Relaxed structures from a DFT study of C on Si's site in Si3N4 (P63/m)

They can include metastable forms, forms that only their symmetry keeps from distorting, and reference structures, such as a clean host or a free molecule. Many lattices were held, and may come from another functional. Learned potentials proposed many of the starting structures, and made any amorphous part.

A supercell with the defect (1 C, 96 N and 71 Si atoms, charge -3, net moment 1 μB), relaxed in HSE06:
168
Lattice="0 -13.173 0 11.4082 -6.5865 0 -3.8027 6.5865 11.6245" pbc="T T T"
C 2.402 -1.862 0.117
N 8.6 -15.338 0.735
Si 5.244 -14.716 0.715
Si 10.011 -14.331 0.739
N 5.18 -12.997 0.733
N 1.376 -11.2 0.717
N 8.961 -11.206 0.732
Si -0.194 -10.514 0.728
Si 7.332 -10.539 0.686
N -0.017 -8.786 0.729
N 7.615 -8.802 0.748
Si 1.571 -8.1 0.734
Si 9.205 -8.13 0.734
Si 6.275 -7.722 0.748
N 1.357 -6.384 0.735
N 9.019 -6.392 0.729
N 5.187 -4.676 0.737
Si 3.586 -4.015 0.722
N 1.133 -2.304 0.671
N 3.667 -2.308 0.678
N 4.815 -8.623 0.762
N 10.393 -17.586 2.184
Si 7.77 -15.835 2.172
N 6.154 -15.191 2.155
N 9.987 -13.371 2.185
Si 5.141 -12.034 2.157
Si 2.225 -11.7 2.187
Si 9.815 -11.637 2.182
N 6.57 -11.006 2.182
N 3.809 -10.934 2.18
Si 4.017 -9.238 2.177
N 2.422 -8.534 2.181
N 10.095 -8.549 2.165
N 6.265 -6.784 2.21
Si 1.356 -5.445 2.191
Si 8.994 -5.432 2.179
Si 6.028 -5.073 2.196
N 2.795 -4.486 2.194
N 0.001 -4.38 2.188
N 7.612 -4.386 2.182
Si 0.311 -2.656 2.164
N 2.451 -13.301 2.316
N 8.589 -15.333 3.622
Si 5.37 -14.699 3.626
Si 10.005 -14.319 3.645
N 5.251 -12.971 3.638
N 8.987 -11.207 3.647
Si -0.202 -10.492 3.638
Si 7.396 -10.513 3.62
N -0.025 -8.773 3.629
N 7.635 -8.792 3.634
N 4.831 -8.74 3.639
Si 1.576 -8.12 3.636
Si 9.236 -8.119 3.621
Si 6.255 -7.749 3.645
N 1.384 -6.394 3.642
N 9.029 -6.389 3.63
N 5.176 -4.635 3.64
Si 3.586 -3.912 3.635
Si 2.434 -1.11 3.6
N 1.386 -11.125 3.651
N 1.055 -2.205 3.654
N 3.798 -2.211 3.656
Si 5.198 -12.023 5.079
Si 2.212 -11.672 5.069
N 3.813 -10.985 5.09
N 6.6 -10.993 5.092
Si 4.018 -9.269 5.081
N 2.434 -8.558 5.081
N -1.424 -6.806 5.101
N 6.215 -6.798 5.099
Si 1.381 -5.444 5.092
Si 8.992 -5.438 5.082
Si -1.592 -5.084 5.115
Si 6.015 -5.072 5.092
N 0.002 -4.404 5.104
N 2.789 -4.428 5.089
N 7.607 -4.401 5.076
Si 0.234 -2.689 5.09
Si 7.81 -2.678 5.088
N -1.353 -1.969 5.088
N 6.223 -1.984 5.082
N 2.383 -0.218 5.129
N -1.02 2.171 5.088
N 8.625 -15.372 6.53
N 5.237 -12.973 6.537
N 1.383 -11.212 6.541
Si -0.201 -10.502 6.542
Si 7.423 -10.513 6.548
N 0.001 -8.793 6.527
N 4.832 -8.768 6.537
N 7.616 -8.787 6.546
Si 1.588 -8.122 6.537
Si 9.21 -8.114 6.54
Si 6.235 -7.748 6.549
N 1.432 -6.395 6.531
N 9.01 -6.386 6.535
N 5.179 -4.62 6.54
Si 3.59 -3.911 6.545
N 3.806 -2.2 6.543
Si 5.394 -1.528 6.537
Si 2.42 -1.165 6.548
N 8.999 -11.213 6.571
Si -1.388 -7.737 6.603
N 1.02 -2.196 6.561
Si 5.197 -12.033 7.992
N 3.819 -10.993 7.994
N 6.581 -10.992 7.993
Si 4.021 -9.278 7.987
N 2.439 -8.604 7.967
N -1.437 -6.854 8.027
N 6.188 -6.787 7.996
Si 1.403 -5.455 7.996
Si 6.011 -5.052 8.004
N 0.01 -4.418 8.039
N 2.777 -4.391 7.981
N 7.605 -4.372 7.992
Si 0.212 -2.7 8.018
Si 7.837 -2.638 8.008
N -1.372 -1.97 7.997
N 6.228 -1.973 7.991
N 2.436 -0.209 7.994
Si -2.432 1.163 7.985
Si 2.226 1.506 7.984
N -1.008 2.149 7.992
Si -1.578 -5.171 8.058
Si 7.386 -10.487 9.447
N 0.057 -8.843 9.443
N 7.582 -8.769 9.449
Si 1.614 -8.131 9.426
N 1.57 -6.418 9.389
N -2.451 -4.56 9.446
N 5.154 -4.627 9.447
N 3.807 -2.216 9.45
N 1.011 -2.088 9.439
Si -2.229 -1.518 9.437
Si 2.456 -1.149 9.447
N -2.439 0.198 9.421
N 5.224 0.193 9.45
N 1.392 1.92 9.444
N 4.8 -8.758 9.451
Si 6.202 -7.736 9.452
Si 3.533 -3.948 9.491
Si 5.394 -1.543 9.451
Si -0.187 2.641 9.45
N -2.807 4.443 9.471
Si -1.299 -7.84 9.905
N -0.737 -6.349 10.539
Si 0.969 -5.598 10.841
Si 5.187 -12.023 10.901
N 3.811 -10.975 10.904
N 6.574 -10.989 10.901
Si 3.98 -9.249 10.911
N 2.387 -8.596 10.918
N 6.166 -6.802 10.908
Si 5.979 -5.078 10.902
Si -1.526 -4.928 10.876
N 2.702 -4.433 10.898
N 7.576 -4.431 10.875
Si 7.812 -2.718 10.886
Si 0.239 -2.526 10.922
N 6.229 -1.992 10.909
N -1.383 -1.885 10.9
N 2.457 -0.206 10.905
Si -2.45 1.124 10.888
Si 2.23 1.507 10.9
N -0.998 2.057 10.881
N 0.009 -4.165 10.971
